Relaxed structures from a DFT study of the aqueous oxidation of the Si-Ge bond of SiHF2-GeH3 (a cluster model of SiGe) by peracetic acid; 3 further explicit waters, multistep oxidation

They can include metastable forms and fragments. Learned potentials proposed many of the starting structures.

The reactants' complex (2 C, 2 F, 1 Ge, 14 H, 6 O and 1 Si atoms, singlet), relaxed in B3LYP-D4 in a continuum of water:
26
pbc="F F F"
F -2.477 1.39 2.306
Si -1.556 1.429 0.948
F -1.396 -0.162 0.668
Ge 0.421 2.547 1.677
O 1.846 -0.234 -0.863
O 1.673 -0.415 0.544
C 1.083 -1.587 0.867
C 0.99 -1.728 2.355
O 0.712 -2.404 0.05
O -0.053 -2.386 -2.643
O -0.214 1.321 -1.327
O -1.641 -0.194 -3.001
H -2.464 2.015 -0.051
H -0.01 3.944 2.17
H 1.017 1.776 2.869
H 1.475 2.706 0.575
H 1.083 0.396 -1.077
H 1.782 -2.421 2.681
H 0.017 -2.172 2.605
H 1.119 -0.766 2.865
H 0.714 -2.326 -3.232
H 0.317 -2.317 -1.736
H -0.015 2.184 -1.722
H -0.791 0.836 -1.982
H -1.111 -1.025 -2.894
H -2.521 -0.406 -2.654

The products' complex (2 C, 2 F, 1 Ge, 14 H, 6 O and 1 Si atoms, singlet), relaxed in B3LYP-D4 in a continuum of water:
26
pbc="F F F"
F 2.34 -2.093 -2.053
Si 1.679 -0.983 -1.089
F 2.916 -0.494 -0.187
Ge 0.374 -2.767 1.268
O 0.532 -1.639 -0.191
O 0.645 1.689 0.606
C -0.207 1.213 1.495
C 0.444 0.762 2.77
O -1.419 1.16 1.291
O -2.062 -0.625 -0.822
O -0.314 2.734 -1.567
O -1.544 0.836 -3.062
H 1.207 0.113 -1.924
H 1.665 -2.586 2.072
H 0.217 -4.165 0.662
H -0.88 -2.25 1.972
H -0.768 2.074 -2.155
H 1.307 0.12 2.544
H -0.275 0.227 3.401
H 0.821 1.647 3.307
H -2.01 0.079 -0.144
H -1.23 -1.118 -0.676
H -1.753 0.233 -2.303
H 0.185 2.058 -0.226
H -0.976 3.421 -1.392
H -0.894 0.355 -3.596

An intermediate (2 C, 2 F, 1 Ge, 14 H, 6 O and 1 Si atoms, singlet), relaxed in B3LYP-D4 in a continuum of water:
26
pbc="F F F"
F 0.545 -3.22 1.795
Si 0.576 -2.069 0.52
F 1.373 -0.98 1.509
Ge -1.838 -2.091 0.495
O 0.398 -0.816 -0.783
O 1.695 -0.487 -1.368
C 1.957 0.816 -1.411
C 3.276 1.089 -2.069
O 1.213 1.688 -0.982
O -3.115 1.402 -0.498
O -0.853 2.005 0.553
O -0.427 0.762 2.742
H 1.526 -2.871 -0.281
H -2.394 -1.431 1.78
H -2.525 -1.391 -0.703
H -2.353 -3.549 0.494
H -1.181 0.187 2.954
H 3.881 1.707 -1.39
H 3.087 1.671 -2.984
H 3.81 0.165 -2.321
H -3.15 0.446 -0.679
H -1.742 1.738 0.12
H -0.093 1.76 -0.064
H -0.725 1.493 1.438
H 0.292 0.147 2.496
H -3.235 1.828 -1.363

A reactant or product on its own (2 F, 1 Ge, 4 H, 1 O and 1 Si atoms, singlet), relaxed in B3LYP-D4 in a continuum of water:
9
pbc="F F F"
F 0.873 -0.203 2.222
Si -0.061 0.781 1.352
F 0.932 1.984 0.952
O -0.628 0.046 0.062
Ge -0.083 -0.838 -1.457
H -1.11 1.312 2.218
H 1.367 -1.265 -1.203
H -1.062 -2.009 -1.565
H -0.228 0.193 -2.58
